Relaxed crystal structures

NaV3O7 (C2), relaxed in r2SCAN+U:
{"group": "C2", "cell": {"a": 7.155, "b": 8.337, "c": 4.782, "beta": 102.83}, "sites": [["Na", "2a", 0, 0, 0], ["V", "2a", 0, 0.6146, 0], ["V", "4c", 0.2089, 0.2675, 0.4163], ["O", "2b", 0, 0.1784, 0.5], ["O", "4c", 0.1216, 0.7867, 0.2746], ["O", "4c", 0.1474, 0.4449, 0.2537], ["O", "4c", 0.2197, 0.6376, 0.8127]]}

NaV3O7 (Pnma), relaxed in r2SCAN+U:
{"group": "Pnma", "cell": {"a": 10.084, "b": 10.26, "c": 5.335}, "sites": [["Na", "4c", 0.0819, 0.25, 0.7398], ["V", "4c", 0.288, 0.25, 0.2436], ["V", "8d", 0.3162, 0.0192, 0.7454], ["O", "4c", 0.4453, 0.25, 0.2407], ["O", "8d", 0.4702, 0.0544, 0.7488], ["O", "8d", 0.2343, 0.1224, 0.477], ["O", "8d", 0.233, 0.1224, 1.0122]]}

NaV3O7 (P1), relaxed in r2SCANh:
{"group": "P1", "cell": {"a": 4.77, "b": 5.465, "c": 5.495, "alpha": 98.8, "beta": 97.75, "gamma": 99.07}, "sites": [["Na", "1a", 0, 0, 0], ["V", "1a", 0.0522, 0.359, 0.5924], ["V", "1a", 0.465, 0.9153, 0.4512], ["V", "1a", 0.6341, 0.4951, 0.0361], ["O", "1a", 0.2366, 0.1147, 0.3976], ["O", "1a", 0.3029, 0.6727, 0.5635], ["O", "1a", 0.3208, 0.3106, 0.8892], ["O", "1a", 0.5625, 0.7964, 0.1604], ["O", "1a", 0.7697, 0.0685, 0.6416], ["O", "1a", 0.7972, 0.3724, 0.2661], ["O", "1a", 0.8601, 0.5584, 0.8336]]}

Li2V12O29 (C2/m), relaxed in r2SCAN+U:
{"group": "C2/m", "cell": {"a": 27.982, "b": 3.603, "c": 10.204, "beta": 103.03}, "sites": [["Li", "4i", 0.2403, 0, 0.5989], ["V", "4i", 0.0628, 0, 0.084], ["V", "4i", 0.1495, 0, 0.3499], ["V", "4i", 0.1776, 0, 0.0323], ["V", "4i", 0.3056, 0, 0.204], ["V", "4i", 0.3929, 0, 0.4671], ["V", "4i", 0.4169, 0, 0.1472], ["O", "2a", 0, 0, 0], ["O", "4i", 0.0628, 0, 0.24], ["O", "4i", 0.0972, 0, 0.9017], ["O", "4i", 0.1253, 0, 0.5189], ["O", "4i", 0.1431, 0, 0.1592], ["O", "4i", 0.1921, 0, 0.8478], ["O", "4i", 0.2096, 0, 0.4056], ["O", "4i", 0.2347, 0, 0.1216], ["O", "4i", 0.2981, 0, 0.3583], ["O", "4i", 0.3322, 0, 0.0191], ["O", "4i", 0.3687, 0, 0.6326], ["O", "4i", 0.3795, 0, 0.2784], ["O", "4i", 0.4283, 0, 0.9619], ["O", "4i", 0.4497, 0, 0.509], ["O", "4i", 0.4704, 0, 0.2334]]}
